Relaxed structures from a DFT study of these cases:
- tricarbonyl(trimethylenemethane)ruthenium adsorbed on a full inhibitor layer of 1-hexyne (bound by BuCCH → C6H9* + ½ H2; 6.1 per nm²) on bare Cu(111)
- the reaction Ru(tmm)(CO)3 → Ru(tmm)(CO)2* + CO* (Ru(tmm)(CO)3 = tricarbonyl(trimethylenemethane)ruthenium) at a full inhibitor layer of 1-hexyne (bound by BuCCH → C6H9* + ½ H2; 6.1 per nm²) on bare Cu(111)
- the reaction Ru(tmm)(CO)3 → Ru(CO)3* + tmm* (Ru(tmm)(CO)3 = tricarbonyl(trimethylenemethane)ruthenium) at a full inhibitor layer of 1-hexyne (bound by BuCCH → C6H9* + ½ H2; 6.1 per nm²) on bare Cu(111)
- tricarbonyl(trimethylenemethane)ruthenium adsorbed on a full inhibitor layer of 1-hexyne (bound by BuCCH → C6H9* + ½ H2; 6.1 per nm²), less one molecule per cell, on bare Cu(111)
- the reaction Ru(tmm)(CO)3 → Ru(tmm)(CO)2* + CO* (Ru(tmm)(CO)3 = tricarbonyl(trimethylenemethane)ruthenium) at a full inhibitor layer of 1-hexyne (bound by BuCCH → C6H9* + ½ H2; 6.1 per nm²), less one molecule per cell, on bare Cu(111)

They can include metastable forms and reference structures, such as a clean host or a free molecule. Learned potentials proposed many of the starting structures, and made any amorphous part.

A slab (C55Cu108H78O3Ru), relaxed in r2SCAN+rVV10 with the first 54 atoms held:
245
Lattice="13.0813 0 0 -6.5407 11.3288 0 0 0 30" pbc="T T F"
Cu 2.907 0 6
Cu 7.267 0 6
Cu 11.628 0 6
Cu 0.727 1.259 6
Cu 5.087 1.259 6
Cu 9.448 1.259 6
Cu -1.454 2.518 6
Cu 2.907 2.518 6
Cu 7.267 2.518 6
Cu 0.727 3.776 6
Cu 5.087 3.776 6
Cu 9.448 3.776 6
Cu -1.454 5.035 6
Cu 2.907 5.035 6
Cu 7.267 5.035 6
Cu -3.634 6.294 6
Cu 0.727 6.294 6
Cu 5.087 6.294 6
Cu -1.454 7.553 6
Cu 2.907 7.553 6
Cu 7.267 7.553 6
Cu -3.634 8.811 6
Cu 0.727 8.811 6
Cu 5.087 8.811 6
Cu -5.814 10.07 6
Cu -1.453 10.07 6
Cu 2.907 10.07 6
Cu 1.454 0 8.056
Cu 5.814 0 8.056
Cu 10.174 0 8.056
Cu -0.727 1.259 8.056
Cu 3.634 1.259 8.056
Cu 7.994 1.259 8.056
Cu 1.454 2.518 8.056
Cu 5.814 2.518 8.056
Cu 10.174 2.518 8.056
Cu -0.727 3.776 8.056
Cu 3.634 3.776 8.056
Cu 7.994 3.776 8.056
Cu -2.907 5.035 8.056
Cu 1.454 5.035 8.056
Cu 5.814 5.035 8.056
Cu -0.727 6.294 8.056
Cu 3.634 6.294 8.056
Cu 7.994 6.294 8.056
Cu -2.907 7.553 8.056
Cu 1.454 7.553 8.056
Cu 5.814 7.553 8.056
Cu -5.087 8.811 8.056
Cu -0.727 8.811 8.056
Cu 3.634 8.811 8.056
Cu -2.907 10.07 8.056
Cu 1.454 10.07 8.056
Cu 5.814 10.07 8.056
Cu 10.894 1.248 10.054
Cu 2.177 1.251 10.075
Cu 6.536 1.254 10.076
Cu 0.008 2.501 10.116
Cu 4.353 2.499 10.129
Cu 8.701 2.523 10.103
Cu 2.165 3.761 10.133
Cu 6.524 3.765 10.132
Cu 10.887 3.776 10.114
Cu -0.005 5.023 10.076
Cu 4.352 5.029 10.069
Cu 8.717 5.029 10.071
Cu -2.177 6.278 10.139
Cu 2.173 6.279 10.126
Cu 6.535 6.28 10.124
Cu -0.011 7.539 10.133
Cu 4.35 7.54 10.13
Cu 8.713 7.538 10.128
Cu -2.184 8.801 10.074
Cu 2.171 8.802 10.066
Cu 6.537 8.803 10.071
Cu 4.351 10.041 10.11
Cu -4.36 10.051 10.135
Cu -0.007 10.056 10.136
Cu -6.527 11.311 10.101
Cu -2.191 11.316 10.133
Cu 2.157 11.308 10.114
Cu 11.62 0.026 12.076
Cu 9.476 1.267 12.079
Cu 11.604 2.476 12.104
Cu 2.889 0.012 12.171
Cu 7.266 0.008 12.181
Cu 0.698 1.247 12.189
Cu 5.111 1.247 12.172
Cu 2.907 2.524 12.158
Cu 7.292 2.537 12.162
Cu 0.687 3.755 12.187
Cu 5.069 3.778 12.161
Cu 9.461 3.756 12.185
Cu -1.444 4.992 12.182
Cu 2.907 5.02 12.158
Cu 7.281 5.029 12.157
Cu -3.623 6.298 12.151
Cu 0.726 6.293 12.155
Cu 5.09 6.309 12.152
Cu -1.464 7.553 12.186
Cu 2.892 7.56 12.158
Cu 7.254 7.561 12.168
Cu -3.617 8.801 12.171
Cu 0.748 8.803 12.165
Cu 5.101 8.816 12.173
Cu -5.811 10.09 12.158
Cu -1.448 10.08 12.161
Cu 2.935 10.117 12.154
C 2.177 1.199 13.587
C 6.585 1.204 13.6
C 0.021 4.966 13.603
C 4.374 4.963 13.571
C 8.608 5.059 13.576
C -2.129 8.73 13.613
C 2.238 8.745 13.573
C 6.545 8.765 13.588
H 9.708 0.788 14.534
C 2.434 1.949 14.548
C 6.838 1.98 14.542
C 4.593 5.727 14.529
C 2.437 9.491 14.549
C 9.22 5.468 14.577
C 0.277 5.696 14.578
C 6.879 9.432 14.582
C -1.997 9.507 14.576
H 4.551 11.107 14.882
C 10.176 0.187 15.326
H 10.767 2.895 15.348
H 6.587 3.797 15.516
H -0.835 1.991 15.568
H 2.362 3.769 15.553
H -2.438 6.626 15.561
H 4.387 7.525 15.559
H -6.116 11.236 15.616
H -2.549 11.239 15.584
C 2.723 2.744 15.72
C 7.081 2.829 15.689
H 8.154 3.057 15.742
C 0.554 6.523 15.732
C 4.839 6.533 15.704
H 1.593 6.876 15.671
H -0.059 7.435 15.665
C -1.85 10.397 15.71
C 2.683 10.366 15.674
H -0.848 10.846 15.675
H 3.814 2.835 15.815
C -3.18 5.851 15.792
H 5.921 6.714 15.778
C -5.864 10.178 15.774
H -4.774 10.16 15.909
H 1.729 10.783 16.026
C 11.323 2.292 16.073
H -2.619 4.984 16.166
C 10.506 1.081 16.507
H 3.087 9.782 16.514
H 8.537 7.318 16.581
H 5.519 1.987 16.894
H -1.488 2.929 16.922
C 8.956 6.354 16.892
H 5.435 9.693 16.877
H 2.313 1.088 17.041
H 9.574 1.412 16.977
C 2.121 2.165 17.009
C 6.583 2.213 17.003
H 1.033 2.278 16.974
H 8.109 5.664 16.988
H 3.23 5.814 16.951
C 4.322 5.887 16.995
C 6.519 9.654 17.033
H 0.913 4.902 17.111
H 4.689 4.857 17.051
H -0.731 5.498 17.133
C 0.313 5.818 17.073
H -3.064 9.257 17.093
C -2.068 9.716 17.066
H 7.084 1.25 17.16
H 6.767 8.597 17.171
H -1.35 8.894 17.161
H 11.046 0.509 17.274
H 8.912 3.555 17.881
H 6.443 4.119 17.995
H 0.143 0.173 18.12
H -2.563 7.16 18.134
H 3.899 0.147 18.163
C 6.806 3.109 18.219
H 2.522 3.902 18.214
C -3.418 6.483 18.234
C 4.752 6.654 18.237
H 5.843 6.761 18.222
H 1.691 7.024 18.205
H 0.054 7.629 18.199
H 4.352 7.675 18.193
C -1.902 10.671 18.241
H -0.924 11.154 18.172
H 3.757 2.671 18.31
C 2.671 2.819 18.269
C 0.642 6.707 18.263
C 6.889 10.438 18.283
H -3.003 5.508 18.513
O 1.354 10.002 18.526
H -5.11 10.364 18.45
C 8.258 3.175 18.669
H 8.619 2.18 18.938
H 6.19 2.743 19.047
H 8.331 7.963 19.08
C 8.737 6.981 19.333
H 5.055 10.049 19.365
C 2.029 2.276 19.539
H 0.945 2.425 19.526
H 8.379 3.82 19.542
C 4.33 5.984 19.538
H 7.891 6.301 19.47
C 6.135 9.955 19.513
C 1.68 10.445 19.53
H 2.21 1.203 19.644
H 4.72 4.965 19.599
H 3.242 5.922 19.621
C 0.373 6.019 19.594
C -2.037 9.978 19.59
H 0.936 5.086 19.678
H -0.687 5.772 19.697
H 6.343 8.903 19.721
H -1.311 9.165 19.687
H -3.032 9.543 19.713
H -3.828 7.071 20.292
O 11.085 1.514 20.399
H 2.425 2.77 20.43
H 4.701 6.533 20.407
H 0.652 6.65 20.442
H 6.4 10.536 20.4
H -1.872 10.674 20.417
C 10.207 0.848 20.703
H 3.147 8.359 21.162
Ru 2.213 11.053 21.257
C 7.456 1.117 21.439
O 6.656 1.922 21.586
H 0.781 8.648 21.801
C 3.39 9.216 21.778
H 4.444 9.404 21.937
C 1.076 9.5 22.401
C 2.451 9.644 22.769
H 0.314 9.91 23.052
C 2.777 10.875 23.42
H 3.817 11.099 23.621
H 2.055 11.312 24.099

A slab (C55Cu108H78O3Ru), relaxed in r2SCAN+rVV10 with the first 54 atoms held:
245
Lattice="13.0813 0 0 -6.5407 11.3288 0 0 0 30" pbc="T T F"
Cu 2.907 0 6
Cu 7.267 0 6
Cu 11.628 0 6
Cu 0.727 1.259 6
Cu 5.087 1.259 6
Cu 9.448 1.259 6
Cu -1.454 2.518 6
Cu 2.907 2.518 6
Cu 7.267 2.518 6
Cu 0.727 3.776 6
Cu 5.087 3.776 6
Cu 9.448 3.776 6
Cu -1.454 5.035 6
Cu 2.907 5.035 6
Cu 7.267 5.035 6
Cu -3.634 6.294 6
Cu 0.727 6.294 6
Cu 5.087 6.294 6
Cu -1.454 7.553 6
Cu 2.907 7.553 6
Cu 7.267 7.553 6
Cu -3.634 8.811 6
Cu 0.727 8.811 6
Cu 5.087 8.811 6
Cu -5.814 10.07 6
Cu -1.453 10.07 6
Cu 2.907 10.07 6
Cu 1.454 0 8.056
Cu 5.814 0 8.056
Cu 10.174 0 8.056
Cu -0.727 1.259 8.056
Cu 3.634 1.259 8.056
Cu 7.994 1.259 8.056
Cu 1.454 2.518 8.056
Cu 5.814 2.518 8.056
Cu 10.174 2.518 8.056
Cu -0.727 3.776 8.056
Cu 3.634 3.776 8.056
Cu 7.994 3.776 8.056
Cu -2.907 5.035 8.056
Cu 1.454 5.035 8.056
Cu 5.814 5.035 8.056
Cu -0.727 6.294 8.056
Cu 3.634 6.294 8.056
Cu 7.994 6.294 8.056
Cu -2.907 7.553 8.056
Cu 1.454 7.553 8.056
Cu 5.814 7.553 8.056
Cu -5.087 8.811 8.056
Cu -0.727 8.811 8.056
Cu 3.634 8.811 8.056
Cu -2.907 10.07 8.056
Cu 1.454 10.07 8.056
Cu 5.814 10.07 8.056
Cu 4.36 0.002 10.116
Cu 10.892 1.244 10.095
Cu 2.14 1.251 10.135
Cu 6.504 1.255 10.109
Cu -0.013 2.496 10.09
Cu 8.718 2.505 10.111
Cu 2.195 3.741 10.077
Cu 6.54 3.765 10.127
Cu 10.9 3.77 10.134
Cu -0.006 5.019 10.07
Cu 4.34 5.014 10.075
Cu 8.717 5.035 10.066
Cu -2.195 6.304 10.108
Cu 2.164 6.272 10.134
Cu 6.542 6.282 10.12
Cu -0.025 7.541 10.113
Cu 4.337 7.518 10.098
Cu -4.355 7.563 10.118
Cu -2.202 8.794 10.132
Cu 2.162 8.8 10.056
Cu 6.539 8.806 10.063
Cu -4.335 10.09 10.134
Cu -0.003 10.069 10.112
Cu 4.341 10.064 10.095
Cu 2.173 11.323 10.116
Cu 6.529 11.306 10.122
Cu 4.363 2.515 10.152
Cu 5.084 8.778 12.042
Cu 7.279 2.518 12.149
Cu 0.696 3.707 12.069
Cu 9.434 3.776 12.142
Cu -1.464 5.019 12.142
Cu 5.09 6.308 12.139
Cu 9.431 6.304 12.121
Cu 7.228 7.531 12.136
Cu 0.706 8.802 12.113
Cu -5.799 10.109 12.128
Cu -1.441 10.066 12.12
Cu 2.881 10.054 12.131
Cu 7.277 0.004 12.156
Cu 2.918 0.058 12.207
Cu 0.637 1.243 12.24
Cu 9.498 1.253 12.162
Cu 2.878 2.532 12.192
Cu 11.613 2.509 12.178
Cu 5.097 3.814 12.176
Cu 2.924 5.039 12.193
Cu 7.281 5.019 12.188
Cu 0.734 6.275 12.172
Cu 2.896 7.545 12.16
Cu 5.043 11.252 12.16
Cu 5.101 1.263 12.304
Cu -1.499 7.57 12.297
Cu -3.635 8.851 12.312
C 2.139 8.668 13.544
C 7.837 8.865 13.541
C 6.878 1.149 13.632
C 1.708 4.292 13.555
C 8.688 5.045 13.572
C -0.763 6.115 13.577
C 3.561 1.282 13.661
C 4.706 5.024 13.653
C -2.029 8.952 13.67
C 4.899 10.592 14.339
H 9.563 2.879 14.417
Ru 11.938 1.076 14.457
C 6.775 1.858 14.643
C 7.407 8.311 14.564
C 1.862 9.249 14.602
O 1.673 4.364 14.718
C 9.126 5.431 14.667
C -0.289 6.321 14.701
O 4.711 9.506 14.72
C 3.363 1.718 14.805
H -1.248 3.935 14.803
C 4.453 5.461 14.784
C -2.015 9.385 14.83
C 0.548 0.449 14.926
C 9.921 2.04 14.994
H 9.181 1.29 15.228
C -1.029 3.101 15.455
O -5.156 11.261 15.536
H 7.143 3.595 15.729
H 7.199 6.62 15.704
H 5.821 7.683 15.706
H 1.838 11.017 15.677
C 6.597 2.649 15.84
H -2.306 5.783 15.846
H 1.324 6.997 15.775
C 6.912 7.677 15.756
C 1.597 9.96 15.831
C 11.002 2.246 15.902
H 5.537 2.921 15.905
C -3.394 5.906 15.909
H 1.888 2.488 16.017
C 3.971 5.981 16.048
C 0.284 6.707 15.965
H -3.559 6.991 15.971
H 3.902 7.076 15.975
H 0.518 9.944 16.022
C 2.971 2.33 16.059
H -0.145 3.192 16.069
H 3.399 3.34 16.086
C -2.181 10.032 16.114
H -1.644 10.991 16.081
H 2.94 5.629 16.182
H -3.241 10.3 16.19
H -0.226 7.627 16.273
C 11.427 1.093 16.619
H 6.09 10.033 16.806
H 10.701 0.334 16.888
H 3.433 9.475 16.852
H 1.006 4.935 16.982
H -4.745 8.797 16.955
H 8.123 1.778 17.086
C 7.041 1.93 17.125
H 9.394 4.139 17.106
H -0.718 5.151 17.101
C 0.23 5.693 17.124
C 7.358 8.324 17.085
C 2.359 9.435 17.057
H 6.591 0.93 17.153
C 9.161 5.208 17.17
H 8.068 5.285 17.2
H 5.812 5.926 17.19
H 2.115 8.381 17.212
H 12.305 1.159 17.255
C 4.779 5.587 17.289
H -2.219 8.247 17.336
H 2.828 0.632 17.372
C 3.286 1.621 17.373
H 4.827 4.497 17.351
H -0.69 9.096 17.376
C -1.772 9.246 17.369
H 4.363 1.471 17.475
C 6.353 9.341 17.607
H 7.486 7.537 17.837
H 5.43 8.81 17.867
H 2.312 11.273 18.166
C 2.033 10.226 18.315
H 1.663 2.533 18.433
C 6.687 2.686 18.397
H 7.11 3.693 18.35
C -3.33 5.797 18.444
H -2.24 5.804 18.363
C 2.749 2.426 18.55
H 5.602 2.82 18.456
H 3.155 3.444 18.509
C 0.395 6.359 18.482
H -3.631 6.846 18.531
H 1.328 6.93 18.505
H 4.03 7.227 18.455
H 0.947 10.229 18.471
H -5.38 10.759 18.519
C 4.174 6.147 18.567
H -0.405 7.091 18.623
H 3.174 5.723 18.708
C -2.167 9.943 18.663
H -3.254 10.073 18.687
H -1.742 10.952 18.672
C 6.862 10.12 18.808
H 6.089 10.768 19.228
H 3.814 9.696 19.433
H 8.259 1.854 19.64
H 9.652 3.992 19.639
H 1.215 4.659 19.554
H -0.54 4.769 19.625
C 0.38 5.36 19.63
H 7.207 9.453 19.605
C 2.728 9.688 19.557
H 6.729 0.986 19.747
C 7.174 1.981 19.655
C 9.345 5.04 19.7
H 6.026 6.304 19.679
H 8.261 5.057 19.843
C 5.03 5.868 19.794
H 2.427 8.658 19.765
C 3.06 1.808 19.906
H 5.157 4.793 19.95
H -2.135 8.187 19.943
H -0.627 9.101 19.944
C -1.716 9.196 19.911
H 2.625 0.809 19.994
H 4.138 1.71 20.057
H 2.489 10.289 20.438
H 6.918 2.547 20.554
H 9.804 5.471 20.592
H 0.451 5.859 20.599
H 2.663 2.417 20.721
H 4.585 6.287 20.699
H -2.032 9.717 20.817

A slab (C55Cu108H78O3Ru), relaxed in r2SCAN+rVV10 with the first 54 atoms held:
245
Lattice="13.0813 0 0 -6.5407 11.3288 0 0 0 30" pbc="T T F"
Cu 2.907 0 6
Cu 7.267 0 6
Cu 11.628 0 6
Cu 0.727 1.259 6
Cu 5.087 1.259 6
Cu 9.448 1.259 6
Cu -1.454 2.518 6
Cu 2.907 2.518 6
Cu 7.267 2.518 6
Cu 0.727 3.776 6
Cu 5.087 3.776 6
Cu 9.448 3.776 6
Cu -1.454 5.035 6
Cu 2.907 5.035 6
Cu 7.267 5.035 6
Cu -3.634 6.294 6
Cu 0.727 6.294 6
Cu 5.087 6.294 6
Cu -1.454 7.553 6
Cu 2.907 7.553 6
Cu 7.267 7.553 6
Cu -3.634 8.811 6
Cu 0.727 8.811 6
Cu 5.087 8.811 6
Cu -5.814 10.07 6
Cu -1.453 10.07 6
Cu 2.907 10.07 6
Cu 1.454 0 8.056
Cu 5.814 0 8.056
Cu 10.174 0 8.056
Cu -0.727 1.259 8.056
Cu 3.634 1.259 8.056
Cu 7.994 1.259 8.056
Cu 1.454 2.518 8.056
Cu 5.814 2.518 8.056
Cu 10.174 2.518 8.056
Cu -0.727 3.776 8.056
Cu 3.634 3.776 8.056
Cu 7.994 3.776 8.056
Cu -2.907 5.035 8.056
Cu 1.454 5.035 8.056
Cu 5.814 5.035 8.056
Cu -0.727 6.294 8.056
Cu 3.634 6.294 8.056
Cu 7.994 6.294 8.056
Cu -2.907 7.553 8.056
Cu 1.454 7.553 8.056
Cu 5.814 7.553 8.056
Cu -5.087 8.811 8.056
Cu -0.727 8.811 8.056
Cu 3.634 8.811 8.056
Cu -2.907 10.07 8.056
Cu 1.454 10.07 8.056
Cu 5.814 10.07 8.056
Cu 2.147 1.246 10.124
Cu 10.893 1.246 10.093
Cu 6.519 1.259 10.094
Cu -0.014 2.487 10.098
Cu 4.367 2.518 10.139
Cu 8.729 2.509 10.108
Cu -2.175 3.775 10.127
Cu 2.172 3.751 10.108
Cu 6.551 3.764 10.127
Cu -0.004 5.016 10.066
Cu 4.341 5.014 10.093
Cu 8.694 5.028 10.092
Cu -2.19 6.301 10.119
Cu 2.149 6.305 10.091
Cu 6.546 6.276 10.129
Cu 4.337 7.512 10.114
Cu -4.356 7.555 10.112
Cu -0.035 7.555 10.105
Cu -2.204 8.791 10.14
Cu 2.164 8.806 10.057
Cu 6.531 8.804 10.05
Cu -4.338 10.081 10.143
Cu -0.004 10.078 10.118
Cu 4.35 10.066 10.088
Cu -2.176 11.324 10.101
Cu 2.183 11.323 10.11
Cu 6.541 11.309 10.125
Cu 7.318 2.49 12.134
Cu 0.67 3.721 12.098
Cu 9.451 3.766 12.146
Cu -1.463 5.014 12.149
Cu 2.843 5.042 12.082
Cu 0.681 6.275 12.108
Cu 9.407 6.289 12.115
Cu 7.234 7.557 12.109
Cu 0.712 8.79 12.108
Cu 5.085 8.791 12.051
Cu -1.44 10.045 12.131
Cu -5.814 10.077 12.134
Cu 2.904 10.06 12.121
Cu 5.048 11.265 12.144
Cu 2.935 0.049 12.181
Cu 5.157 1.228 12.214
Cu 9.508 1.245 12.175
Cu 11.606 2.501 12.163
Cu 2.861 2.584 12.167
Cu 5.104 3.773 12.17
Cu 5.063 6.334 12.158
Cu 2.891 7.559 12.19
Cu 0.756 11.309 12.162
Cu 0.662 1.239 12.255
Cu 7.277 5.004 12.325
Cu -1.513 7.563 12.345
Cu -3.643 8.831 12.317
C 3.694 1.332 13.539
C 2.152 8.763 13.542
C 6.995 1.144 13.647
C 5.639 4.984 13.612
C 8.85 5.019 13.608
C -0.66 6.042 13.59
C 7.695 8.797 13.575
C -2.056 8.946 13.709
C 2.514 5.499 13.807
Ru 11.993 1.126 14.422
C 4.972 10.638 14.435
C 3.384 2.061 14.498
C 5.386 5.766 14.546
H 9.53 2.73 14.632
H -1.371 3.953 14.637
C 1.881 9.326 14.612
C 0.678 0.589 14.65
C 6.864 1.847 14.658
C 9.262 5.277 14.748
C -0.39 6.346 14.758
C 7.758 8.609 14.795
C -2.003 9.503 14.816
O 4.78 9.563 14.831
O 2.342 5.724 14.923
O 1.6 0.126 15.179
C 10.023 1.971 15.221
C -0.975 3.197 15.293
H 1.89 3.107 15.464
H 4.06 7.021 15.539
H 9.395 1.181 15.607
C 2.934 2.82 15.644
H 7.193 3.603 15.722
H 3.488 3.765 15.678
C 5.068 6.613 15.675
H 5.722 7.488 15.654
H 1.685 11.087 15.678
C 6.628 2.666 15.827
H 5.571 2.959 15.817
H -0.025 3.427 15.759
C 1.585 10.01 15.847
C 11.207 2.301 15.948
H 0.741 7.596 15.91
H -1.414 11.17 15.898
H -2.189 5.185 16
C -3.205 5.59 16.016
C -2.091 10.312 16.019
H -3.095 10.745 16.035
H -3.083 6.677 16.079
C -0.096 6.902 16.052
H 0.524 9.861 16.075
C 7.994 8.355 16.194
H -0.957 7.519 16.335
H 7.761 7.301 16.395
H -4.009 8.455 16.365
C 11.823 1.221 16.644
H 3.49 9.725 16.826
H 2.478 1.192 16.988
C 3.039 2.127 17.006
H 4.726 4.901 16.957
H 1.224 5.497 17.021
C 5.158 5.903 17.034
H 6.189 9.217 17.041
C 2.432 9.563 17.045
H 11.202 0.434 17.06
H -0.3 1.379 17.126
H -5.488 10.258 17.134
H 6.516 0.99 17.189
H 8.053 1.826 17.203
H 4.081 1.858 17.196
C 6.972 1.986 17.159
H 9.141 3.974 17.234
C 0.249 5.952 17.208
H 2.318 8.483 17.176
C 7.267 9.22 17.232
H -0.471 5.129 17.251
C 9.169 5.069 17.268
H 8.129 5.409 17.273
H 6.209 5.752 17.296
H -2.382 8.683 17.425
C -1.829 9.628 17.37
H -0.775 9.355 17.463
H 1.454 3.241 17.93
H 3.377 6.678 17.939
C 2.509 3.016 18.122
H 3.026 3.983 18.097
C 4.454 6.67 18.145
H 4.77 7.719 18.126
H 8.796 0.027 18.214
H 5.454 2.964 18.335
C 2.042 10.288 18.326
C 6.534 2.785 18.379
H 6.998 3.774 18.352
H 4.827 0.133 18.485
C 9.865 5.537 18.538
H -3.119 6.63 18.505
C 0.259 6.687 18.543
H 0.918 7.56 18.473
H 0.957 10.216 18.474
H -3.298 10.728 18.487
H -2.197 5.14 18.554
C 7.567 8.704 18.633
C -2.229 10.498 18.552
H -0.741 7.085 18.743
H 7.183 7.681 18.731
H -4.428 8.628 18.759
H 3.843 9.857 19.442
C 2.654 2.386 19.5
C 4.711 6.08 19.525
H 2.11 1.439 19.554
H 4.391 5.036 19.579
H 1.729 5.457 19.555
C 2.762 9.752 19.553
C 6.888 2.091 19.687
H 3.702 2.173 19.731
C 0.704 5.805 19.7
H 2.55 8.691 19.707
H 5.905 9.645 19.653
C 6.992 9.581 19.732
H -5.697 10.6 19.665
H 6.396 1.118 19.768
H 7.965 1.916 19.759
H 0.067 4.92 19.787
C 9.14 5.129 19.811
H 8.125 5.533 19.833
H 5.777 6.104 19.77
H 9.064 4.043 19.888
C -1.918 9.843 19.891
H -2.438 8.886 19.992
H -0.848 9.643 19.993
H 2.265 3.039 20.283
H 4.18 6.632 20.303
H 2.467 10.289 20.458
H 6.59 2.69 20.55
H 9.661 5.491 20.7
H 0.663 6.34 20.651
H 7.231 9.195 20.725
H -2.223 10.476 20.727
